Relaxed crystal structures

SrNiAl2Si (I4mm), relaxed in r2SCAN:
{"group": "I4mm", "cell": {"a": 4.143, "c": 10.773}, "sites": [["Sr", "2a", 0, 0, 0], ["Ni", "2a", 0, 0, 0.3727], ["Si", "2a", 0, 0, 0.595], ["Al", "4b", 0, 0.5, 0.2526]]}

SrPtAl2Si (I4mm), relaxed in r2SCAN:
{"group": "I4mm", "cell": {"a": 4.228, "c": 10.985}, "sites": [["Sr", "2a", 0, 0, 0], ["Pt", "2a", 0, 0, 0.3669], ["Si", "2a", 0, 0, 0.5949], ["Al", "4b", 0, 0.5, 0.2451]]}

SrIrAl3 (I4mm), relaxed in r2SCAN:
{"group": "I4mm", "cell": {"a": 4.348, "c": 10.902}, "sites": [["Sr", "2a", 0, 0, 0], ["Ir", "2a", 0, 0, 0.371], ["Al", "2a", 0, 0, 0.5977], ["Al", "4b", 0, 0.5, 0.2581]]}

SrZnAl2Si (I4mm), relaxed in r2SCAN:
{"group": "I4mm", "cell": {"a": 4.308, "c": 10.776}, "sites": [["Sr", "2a", 0, 0, 0], ["Zn", "2a", 0, 0, 0.3803], ["Si", "2a", 0, 0, 0.6106], ["Al", "4b", 0, 0.5, 0.2493]]}

SrCo2GeSi (I4mm), relaxed in PBEsol:
{"group": "I4mm", "cell": {"a": 3.931, "c": 10.605}, "sites": [["Sr", "2a", 0, 0, 0], ["Si", "2a", 0, 0, 0.356], ["Ge", "2a", 0, 0, 0.6383], ["Co", "4b", 0, 0.5, 0.2549]]}

SrRh2GeSi (I4mm), relaxed in PBEsol:
{"group": "I4mm", "cell": {"a": 4.127, "c": 10.556}, "sites": [["Sr", "2a", 0, 0, 0], ["Si", "2a", 0, 0, 0.3633], ["Ge", "2a", 0, 0, 0.6275], ["Rh", "4b", 0, 0.5, 0.2543]]}

SrNi2GeSi (I4mm), relaxed in PBEsol:
{"group": "I4mm", "cell": {"a": 4.081, "c": 10.027}, "sites": [["Sr", "2a", 0, 0, 0], ["Si", "2a", 0, 0, 0.3575], ["Ge", "2a", 0, 0, 0.6356], ["Ni", "4b", 0, 0.5, 0.2541]]}

SrPtBe2Si (I4mm), relaxed in PBEsol:
{"group": "I4mm", "cell": {"a": 4.065, "c": 9.77}, "sites": [["Sr", "2a", 0, 0, 0], ["Pt", "2a", 0, 0, 0.3705], ["Si", "2a", 0, 0, 0.6243], ["Be", "4b", 0, 0.5, 0.2462]]}

SrIr2GeSi (I4mm), relaxed in r2SCAN:
{"group": "I4mm", "cell": {"a": 4.16, "c": 10.643}, "sites": [["Sr", "2a", 0, 0, 0], ["Si", "2a", 0, 0, 0.3618], ["Ge", "2a", 0, 0, 0.6269], ["Ir", "4b", 0, 0.5, 0.2542]]}
